Relaxed structures from a DFT study of the fcc Cu(111) / 3 atomic planes of N-terminated rock-salt TiN(111) / hcp Ru(0001) junction

They can include metastable forms and reference structures, such as a clean host or a free molecule. Learned potentials proposed many of the starting structures, and made any amorphous part.

One of the parted halves (Cu65), relaxed in r2SCAN with the first 26 atoms held:
65
Lattice="9.2004 0 0 -4.6002 7.9677 0 0 0 36" pbc="T T F"
Cu 5.308 0.204 6.5
Cu 2.831 0.817 6.5
Cu 0.354 1.43 6.5
Cu 7.077 2.043 6.5
Cu 4.6 2.656 6.5
Cu 2.123 3.269 6.5
Cu -0.354 3.882 6.5
Cu 6.369 4.495 6.5
Cu 3.892 5.108 6.5
Cu 1.415 5.72 6.5
Cu -1.062 6.333 6.5
Cu -3.539 6.946 6.5
Cu 3.185 7.559 6.5
Cu 1.415 0.409 8.551
Cu 8.139 1.022 8.551
Cu 5.662 1.634 8.551
Cu 3.185 2.247 8.551
Cu 0.708 2.86 8.551
Cu -1.769 3.473 8.551
Cu 4.954 4.086 8.551
Cu 2.477 4.699 8.551
Cu 0 5.312 8.551
Cu -2.477 5.925 8.551
Cu 4.246 6.538 8.551
Cu 1.769 7.151 8.551
Cu -0.708 7.763 8.551
Cu 9.198 0.002 10.596
Cu 6.721 0.615 10.595
Cu 4.244 1.228 10.596
Cu 1.767 1.84 10.595
Cu -0.71 2.453 10.596
Cu 6.013 3.067 10.596
Cu 3.535 3.68 10.596
Cu 1.059 4.292 10.596
Cu -1.418 4.905 10.595
Cu 5.306 5.518 10.596
Cu 2.83 6.13 10.596
Cu 0.352 6.744 10.596
Cu -2.126 7.357 10.596
Cu 5.305 0.21 12.641
Cu 2.827 0.82 12.64
Cu 0.351 1.435 12.641
Cu 7.074 2.046 12.641
Cu 4.596 2.661 12.64
Cu 2.119 3.272 12.641
Cu -0.358 3.886 12.641
Cu 6.367 4.498 12.641
Cu 3.89 5.111 12.641
Cu 1.412 5.724 12.641
Cu -1.065 6.338 12.641
Cu -3.543 6.951 12.642
Cu 3.181 7.562 12.641
Cu 1.411 0.412 14.667
Cu 8.134 1.025 14.668
Cu 5.657 1.639 14.667
Cu 3.182 2.251 14.666
Cu 0.703 2.864 14.666
Cu -1.773 3.477 14.668
Cu 4.952 4.09 14.667
Cu 2.474 4.703 14.667
Cu -0.004 5.316 14.667
Cu -2.48 5.929 14.667
Cu 4.242 6.541 14.668
Cu 1.765 7.154 14.667
Cu -0.712 7.768 14.667

One of the parted halves (N18Ru60Ti9), relaxed in r2SCAN with the first 24 atoms held:
87
Lattice="9.2004 0 0 -4.6002 7.9677 0 0 0 36" pbc="T T F"
Ru 0.852 0.922 26.688
Ru 5.452 0.922 26.688
Ru 3.152 2.25 26.688
Ru 7.753 2.25 26.688
Ru 0.852 3.578 26.688
Ru 5.452 3.578 26.688
Ru -1.448 4.906 26.688
Ru 3.152 4.906 26.688
Ru 0.852 6.234 26.688
Ru 5.452 6.234 26.688
Ru -1.448 7.562 26.688
Ru 3.152 7.562 26.688
Ru 2.386 0.922 28.84
Ru 6.986 0.922 28.84
Ru 0.086 2.25 28.84
Ru 4.686 2.25 28.84
Ru 2.386 3.578 28.84
Ru 6.986 3.578 28.84
Ru 0.086 4.906 28.84
Ru 4.686 4.906 28.84
Ru -2.215 6.234 28.84
Ru 2.386 6.234 28.84
Ru 0.086 7.562 28.84
Ru 4.686 7.562 28.84
N 1.645 1.37 16.485
N 4.678 1.388 16.483
N 7.748 1.351 16.487
N 0.078 4.044 16.483
N 3.148 4.007 16.488
N 6.245 4.026 16.486
N -1.453 6.662 16.488
N 1.645 6.682 16.488
N 4.678 6.7 16.484
Ti 3.184 0.443 17.184
Ti 0.114 0.529 17.185
Ti 6.173 0.483 17.183
Ti -1.415 3.099 17.186
Ti 1.572 3.139 17.184
Ti 4.714 3.184 17.186
Ti -3.028 5.794 17.184
Ti 0.113 5.84 17.186
Ti 3.185 5.755 17.187
N 0.093 2.256 18.422
N 4.692 4.911 18.423
N 0.091 7.569 18.423
N 6.222 2.251 18.763
N 1.622 4.908 18.764
N -2.978 7.564 18.763
N 3.157 2.251 18.934
N -1.443 4.907 18.933
N 3.157 7.563 18.934
Ru 2.373 0.879 20.207
Ru 6.959 0.96 20.206
Ru 0.089 2.252 20.225
Ru 4.738 2.26 20.206
Ru 6.973 3.535 20.206
Ru 2.359 3.616 20.206
Ru 0.137 4.916 20.206
Ru 4.689 4.907 20.225
Ru 2.373 6.191 20.207
Ru -2.241 6.272 20.206
Ru 0.089 7.563 20.224
Ru 4.738 7.572 20.206
Ru 0.857 0.925 22.356
Ru 5.454 0.923 22.356
Ru 7.756 2.249 22.358
Ru 0.853 3.579 22.356
Ru 5.458 3.581 22.356
Ru 3.156 4.905 22.359
Ru 0.857 6.237 22.357
Ru 5.454 6.235 22.356
Ru -1.445 7.561 22.358
Ru 3.157 2.251 22.458
Ru -1.443 4.907 22.457
Ru 3.157 7.563 22.457
Ru 2.388 0.919 24.532
Ru 6.987 0.925 24.532
Ru 4.695 2.251 24.533
Ru 2.387 3.581 24.532
Ru 6.988 3.575 24.532
Ru 0.094 4.907 24.533
Ru -2.213 6.237 24.532
Ru 2.388 6.231 24.532
Ru 4.695 7.563 24.533
Ru 0.089 2.25 24.589
Ru 4.689 4.906 24.589
Ru 0.089 7.562 24.589

One of the parted halves (Cu65N18Ti9), relaxed in r2SCAN with the first 26 atoms held:
92
Lattice="9.2004 0 0 -4.6002 7.9677 0 0 0 36" pbc="T T F"
Cu 5.308 0.204 6.5
Cu 2.831 0.817 6.5
Cu 0.354 1.43 6.5
Cu 7.077 2.043 6.5
Cu 4.6 2.656 6.5
Cu 2.123 3.269 6.5
Cu -0.354 3.882 6.5
Cu 6.369 4.495 6.5
Cu 3.892 5.108 6.5
Cu 1.415 5.72 6.5
Cu -1.062 6.333 6.5
Cu -3.539 6.946 6.5
Cu 3.185 7.559 6.5
Cu 1.415 0.409 8.551
Cu 8.139 1.022 8.551
Cu 5.662 1.634 8.551
Cu 3.185 2.247 8.551
Cu 0.708 2.86 8.551
Cu -1.769 3.473 8.551
Cu 4.954 4.086 8.551
Cu 2.477 4.699 8.551
Cu 0 5.312 8.551
Cu -2.477 5.925 8.551
Cu 4.246 6.538 8.551
Cu 1.769 7.151 8.551
Cu -0.708 7.763 8.551
Cu 6.699 0.624 10.552
Cu 4.226 1.234 10.593
Cu 1.784 1.836 10.593
Cu -0.718 2.456 10.601
Cu 5.996 3.075 10.615
Cu 3.526 3.65 10.592
Cu 1.046 4.262 10.615
Cu 5.314 5.505 10.6
Cu 2.817 6.097 10.552
Cu 0.339 6.725 10.6
Cu -2.106 7.349 10.617
Cu -4.58 7.966 10.553
Cu -1.421 4.895 10.661
Cu 3.176 7.551 12.48
Cu 5.267 0.245 12.587
Cu 0.405 1.426 12.587
Cu 7.061 2.067 12.615
Cu 3.858 5.047 12.585
Cu 1.383 5.689 12.614
Cu -3.515 6.929 12.615
Cu 2.822 0.829 12.71
Cu 4.576 2.637 12.707
Cu 2.133 3.252 12.708
Cu -0.352 3.866 12.743
Cu 6.351 4.482 12.743
Cu -1.068 6.336 12.744
Cu 8.191 0.961 14.456
Cu 4.164 6.5 14.456
Cu 1.774 7.218 14.457
Cu 1.336 0.247 14.761
Cu 5.817 1.636 14.761
Cu 0.742 2.787 14.795
Cu 4.872 4.068 14.792
Cu 2.376 4.823 14.76
Cu -0.686 7.817 14.795
Cu -1.655 3.408 14.933
Cu -0.026 5.429 14.932
Cu -2.592 5.83 14.933
Cu 3.177 2.235 14.996
N 7.47 1.593 16.012
N 1.581 6.268 16.007
N 5.078 6.8 16.01
N 4.533 1.201 16.078
N 1.604 1.577 16.076
N -0.068 3.915 16.115
N 3.394 3.925 16.075
N 6.254 4.199 16.114
N -1.259 6.551 16.114
Ti 0.19 0.453 17.384
Ti 6.208 0.539 17.387
Ti 3.127 5.707 17.384
Ti 3.252 0.482 17.584
Ti 1.621 3.042 17.585
Ti -1.451 3.101 17.604
Ti 4.654 3.173 17.584
Ti -2.959 5.805 17.603
Ti 0.135 5.759 17.603
N 3.175 7.544 17.912
N 0.081 2.193 18.267
N 3.176 2.233 18.342
N 6.18 2.2 18.256
N -1.425 4.888 18.305
N 1.701 4.852 18.252
N 4.689 4.932 18.265
N 0.155 7.539 18.266
N -2.956 7.614 18.253

One of the parted halves (Ru60), relaxed in r2SCAN with the first 24 atoms held:
60
Lattice="9.2004 0 0 -4.6002 7.9677 0 0 0 36" pbc="T T F"
Ru 0.852 0.922 26.688
Ru 5.452 0.922 26.688
Ru 3.152 2.25 26.688
Ru 7.753 2.25 26.688
Ru 0.852 3.578 26.688
Ru 5.452 3.578 26.688
Ru -1.448 4.906 26.688
Ru 3.152 4.906 26.688
Ru 0.852 6.234 26.688
Ru 5.452 6.234 26.688
Ru -1.448 7.562 26.688
Ru 3.152 7.562 26.688
Ru 2.386 0.922 28.84
Ru 6.986 0.922 28.84
Ru 0.086 2.25 28.84
Ru 4.686 2.25 28.84
Ru 2.386 3.578 28.84
Ru 6.986 3.578 28.84
Ru 0.086 4.906 28.84
Ru 4.686 4.906 28.84
Ru -2.215 6.234 28.84
Ru 2.386 6.234 28.84
Ru 0.086 7.562 28.84
Ru 4.686 7.562 28.84
Ru 2.389 0.922 20.292
Ru 6.989 0.921 20.292
Ru 0.089 2.249 20.292
Ru 4.69 2.25 20.292
Ru 2.389 3.577 20.292
Ru 6.989 3.578 20.292
Ru 0.09 4.906 20.292
Ru 4.69 4.905 20.292
Ru -2.211 6.233 20.291
Ru 2.389 6.234 20.292
Ru 0.09 7.562 20.292
Ru 4.69 7.562 20.292
Ru 0.854 0.922 22.371
Ru 5.454 0.922 22.372
Ru 7.754 2.249 22.372
Ru 3.154 2.25 22.371
Ru 0.854 3.577 22.371
Ru 5.454 3.578 22.371
Ru -1.446 4.906 22.371
Ru 3.154 4.906 22.371
Ru 0.854 6.234 22.371
Ru 5.454 6.233 22.371
Ru -1.446 7.562 22.372
Ru 3.154 7.562 22.371
Ru 2.392 0.922 24.538
Ru 6.992 0.922 24.537
Ru 0.092 2.25 24.537
Ru 4.692 2.25 24.538
Ru 2.392 3.578 24.537
Ru 6.993 3.578 24.537
Ru 0.092 4.906 24.537
Ru 4.692 4.906 24.537
Ru -2.208 6.234 24.537
Ru 2.392 6.234 24.537
Ru 0.092 7.562 24.537
Ru 4.692 7.562 24.537
